Relaxed structures: Fm-3m PtSn2(111) on P4/mmm TiAl(110)

7 cells of PtSn2(111) on 8 of TiAl(110), with [1-21] along [1-10]; the film is strained by +1.7% and +0.4% in the plane and −1.2% along its normal. The learned potential PET-MAD placed the film on the substrate, for up to three pairs of terminations. DFT then relaxed up to 6 Å on each side of the interface, with the rest of the substrate held and the rest of the film rigid, and the same atoms of each slab alone.

The interface (48 Al, 28 Pt, 56 Sn and 48 Ti atoms), relaxed in r2SCAN+rVV10:
180
Lattice="-7.9371 0 0 -3.9686 -16.2452 0 0 0 38.4" pbc="T T F"
Al -7.94 -14.217 6.746
Al -3.971 -14.217 6.746
Ti -9.925 -12.184 6.744
Ti -5.957 -12.184 6.744
Al -7.94 -10.156 6.746
Al -3.971 -10.156 6.746
Ti -5.957 -8.123 6.744
Ti -1.988 -8.123 6.744
Al -7.94 -6.095 6.746
Al -3.971 -6.095 6.746
Ti -5.957 -4.062 6.744
Ti -1.988 -4.062 6.744
Al -7.94 -2.033 6.746
Al -3.971 -2.033 6.746
Ti -5.957 -0.001 6.744
Ti -1.988 -0.001 6.744
Al -9.922 -14.216 8.678
Al -5.953 -14.216 8.678
Ti -7.936 -12.186 8.714
Ti -3.968 -12.186 8.714
Al -9.922 -10.155 8.678
Al -5.953 -10.155 8.678
Ti -7.936 -8.124 8.714
Ti -3.968 -8.124 8.714
Al -5.953 -6.093 8.678
Al -1.985 -6.093 8.678
Ti -7.936 -4.063 8.714
Ti -3.968 -4.063 8.714
Al -5.953 -2.032 8.678
Al -1.985 -2.032 8.678
Ti -7.936 -0.002 8.714
Ti -3.968 -0.002 8.714
Al -7.938 -14.216 10.678
Al -3.97 -14.216 10.678
Ti -9.922 -12.184 10.682
Ti -5.953 -12.184 10.682
Al -7.938 -10.154 10.678
Al -3.97 -10.154 10.678
Ti -5.953 -8.123 10.682
Ti -1.985 -8.123 10.682
Al -7.938 -6.093 10.678
Al -3.97 -6.093 10.678
Ti -5.953 -4.062 10.682
Ti -1.985 -4.062 10.682
Al -7.938 -2.032 10.678
Al -3.97 -2.032 10.678
Ti -5.953 0 10.682
Ti -1.985 0 10.682
Ti -7.938 -16.242 12.627
Ti -7.948 -12.178 12.646
Ti -3.964 -12.177 12.631
Ti -3.959 -8.123 12.637
Ti -7.949 -4.068 12.647
Ti -3.962 -4.069 12.63
Ti -0.003 -0.005 12.628
Al -9.924 -14.205 12.657
Al -5.95 -14.213 12.659
Al -5.952 -10.15 12.673
Al -9.925 -10.147 12.677
Ti -7.954 -8.123 12.658
Al -5.952 -6.095 12.673
Al -1.987 -6.099 12.677
Al -5.949 -2.033 12.661
Al -1.986 -2.042 12.657
Ti -9.918 -16.236 14.582
Al -7.961 -14.215 14.645
Al -3.955 -14.208 14.647
Ti -9.926 -12.175 14.637
Ti -5.943 -12.184 14.592
Ti -5.946 -8.121 14.61
Ti -5.942 -4.063 14.592
Ti -1.99 -4.071 14.639
Al -7.961 -2.032 14.647
Al -3.954 -2.037 14.646
Ti -1.982 -0.009 14.583
Al -7.985 -10.153 14.674
Al -3.938 -10.15 14.688
Ti -1.989 -8.122 14.681
Al -7.986 -6.093 14.675
Al -3.938 -6.095 14.688
Al -5.951 -14.211 16.372
Al -5.964 -10.159 16.359
Al -5.964 -6.086 16.36
Al -5.949 -2.033 16.372
Al -9.935 -14.265 16.49
Al -1.999 -1.979 16.493
Al -9.936 -10.192 16.633
Al -1.998 -6.053 16.637
Ti -7.937 -16.221 16.676
Ti -7.91 -12.197 16.67
Ti -7.891 -8.123 16.695
Ti -7.908 -4.046 16.674
Ti -7.937 -0.027 16.677
Ti -3.995 -12.235 16.791
Ti -4.018 -8.124 16.838
Ti -3.997 -4.012 16.79
Sn -9.716 -8.125 18.74
Sn -5.487 -15.051 18.846
Sn -9.668 -12.689 18.767
Sn -1.738 -3.558 18.764
Sn -5.484 -1.192 18.846
Sn -5.387 -10.409 18.879
Sn -5.385 -5.833 18.878
Pt -8.132 -10.422 19.517
Pt -8.133 -5.816 19.501
Pt -8.136 -1.143 19.648
Pt -8.136 -15.098 19.659
Pt -4.209 -12.697 19.82
Pt -4.214 -3.544 19.823
Pt -4.212 -8.12 19.86
Sn -6.898 -8.117 20.54
Sn -6.886 -3.491 20.55
Sn -10.777 -15.057 20.612
Sn -6.881 -12.748 20.553
Sn -2.838 -1.185 20.613
Sn -2.809 -10.418 20.706
Sn -2.807 -5.825 20.704
Sn -8.117 -15.091 22.442
Sn -8.1 -10.443 22.409
Sn -8.098 -5.804 22.407
Sn -8.115 -1.158 22.439
Sn -4.169 -12.764 22.523
Sn -4.17 -3.488 22.524
Sn -4.177 -8.127 22.551
Pt -10.766 -15.087 23.409
Pt -6.814 -12.761 23.392
Pt -2.813 -10.442 23.449
Pt -6.819 -8.122 23.388
Pt -2.811 -5.805 23.448
Pt -6.815 -3.481 23.391
Pt -2.828 -1.156 23.408
Sn -5.49 -15.082 24.301
Sn -9.459 -12.761 24.301
Sn -5.49 -10.441 24.301
Sn -9.459 -8.12 24.301
Sn -5.49 -5.799 24.301
Sn -1.522 -3.478 24.301
Sn -5.49 -1.158 24.301
Sn -10.768 -15.083 26.175
Sn -6.8 -12.763 26.175
Sn -2.831 -10.442 26.175
Sn -6.8 -8.121 26.175
Sn -2.831 -5.8 26.175
Sn -6.8 -3.48 26.175
Sn -2.831 -1.159 26.175
Pt -5.482 -15.082 27.08
Pt -9.451 -12.762 27.08
Pt -5.482 -10.441 27.08
Pt -9.451 -8.12 27.08
Pt -5.482 -5.8 27.08
Pt -1.514 -3.479 27.08
Pt -5.482 -1.158 27.08
Sn -8.134 -15.082 27.965
Sn -4.166 -12.761 27.965
Sn -8.134 -10.44 27.965
Sn -4.165 -8.119 27.965
Sn -8.134 -5.799 27.965
Sn -4.165 -3.478 27.965
Sn -8.134 -1.157 27.965
Sn -5.466 -15.088 29.907
Sn -9.435 -12.768 29.907
Sn -5.466 -10.447 29.907
Sn -9.435 -8.126 29.907
Sn -5.466 -5.805 29.907
Sn -1.498 -3.485 29.907
Sn -5.466 -1.164 29.907
Pt -8.123 -15.091 30.662
Pt -4.155 -12.77 30.662
Pt -8.123 -10.449 30.662
Pt -4.155 -8.128 30.662
Pt -8.123 -5.808 30.662
Pt -4.155 -3.487 30.662
Pt -8.123 -1.166 30.662
Sn -10.776 -15.091 31.743
Sn -6.807 -12.77 31.743
Sn -2.839 -10.45 31.743
Sn -6.807 -8.129 31.743
Sn -2.839 -5.808 31.743
Sn -6.807 -3.487 31.743
Sn -2.839 -1.167 31.743

The strained slab of Fm-3m PtSn2(111) alone (28 Pt and 56 Sn atoms), relaxed in r2SCAN+rVV10:
84
Lattice="-7.9371 0 0 -3.9686 -16.2452 0 0 0 26.88" pbc="T T F"
Sn -5.497 -15.083 6.991
Sn -9.466 -12.762 6.991
Sn -5.497 -10.441 6.991
Sn -9.466 -8.121 6.991
Sn -5.497 -5.8 6.991
Sn -1.528 -3.479 6.991
Sn -5.497 -1.159 6.991
Pt -8.147 -15.087 8.005
Pt -4.179 -12.767 8.005
Pt -8.147 -10.446 8.005
Pt -4.179 -8.125 8.005
Pt -8.147 -5.804 8.005
Pt -4.179 -3.484 8.005
Pt -8.147 -1.163 8.005
Sn -10.805 -15.087 8.775
Sn -6.836 -12.767 8.775
Sn -2.868 -10.446 8.775
Sn -6.836 -8.125 8.775
Sn -2.868 -5.804 8.775
Sn -6.836 -3.484 8.775
Sn -2.868 -1.163 8.775
Sn -8.114 -15.087 10.694
Sn -4.145 -12.766 10.694
Sn -8.114 -10.445 10.694
Sn -4.145 -8.125 10.694
Sn -8.114 -5.804 10.694
Sn -4.145 -3.483 10.694
Sn -8.114 -1.162 10.694
Pt -10.773 -15.083 11.565
Pt -6.805 -12.763 11.565
Pt -2.836 -10.442 11.565
Pt -6.805 -8.121 11.565
Pt -2.836 -5.8 11.565
Pt -6.805 -3.48 11.565
Pt -2.836 -1.159 11.565
Sn -5.498 -15.081 12.502
Sn -9.467 -12.761 12.502
Sn -5.498 -10.44 12.502
Sn -9.467 -8.119 12.502
Sn -5.498 -5.798 12.502
Sn -1.53 -3.478 12.502
Sn -5.498 -1.157 12.502
Sn -10.777 -15.083 14.376
Sn -6.808 -12.762 14.376
Sn -2.839 -10.441 14.376
Sn -6.808 -8.12 14.376
Sn -2.839 -5.8 14.376
Sn -6.808 -3.479 14.376
Sn -2.839 -1.158 14.376
Pt -5.49 -15.082 15.281
Pt -9.459 -12.761 15.281
Pt -5.49 -10.44 15.281
Pt -9.459 -8.12 15.281
Pt -5.49 -5.799 15.281
Pt -1.522 -3.478 15.281
Pt -5.49 -1.157 15.281
Sn -8.142 -15.081 16.166
Sn -4.174 -12.76 16.166
Sn -8.142 -10.439 16.166
Sn -4.174 -8.119 16.166
Sn -8.142 -5.798 16.166
Sn -4.174 -3.477 16.166
Sn -8.142 -1.156 16.166
Sn -5.474 -15.088 18.108
Sn -9.443 -12.767 18.108
Sn -5.474 -10.446 18.108
Sn -9.443 -8.125 18.108
Sn -5.474 -5.805 18.108
Sn -1.506 -3.484 18.108
Sn -5.474 -1.163 18.108
Pt -8.132 -15.09 18.864
Pt -4.163 -12.769 18.864
Pt -8.132 -10.448 18.864
Pt -4.163 -8.128 18.864
Pt -8.132 -5.807 18.864
Pt -4.163 -3.486 18.864
Pt -8.132 -1.165 18.864
Sn -10.784 -15.09 19.944
Sn -6.816 -12.77 19.944
Sn -2.847 -10.449 19.944
Sn -6.816 -8.128 19.944
Sn -2.847 -5.807 19.944
Sn -6.816 -3.487 19.944
Sn -2.847 -1.166 19.944
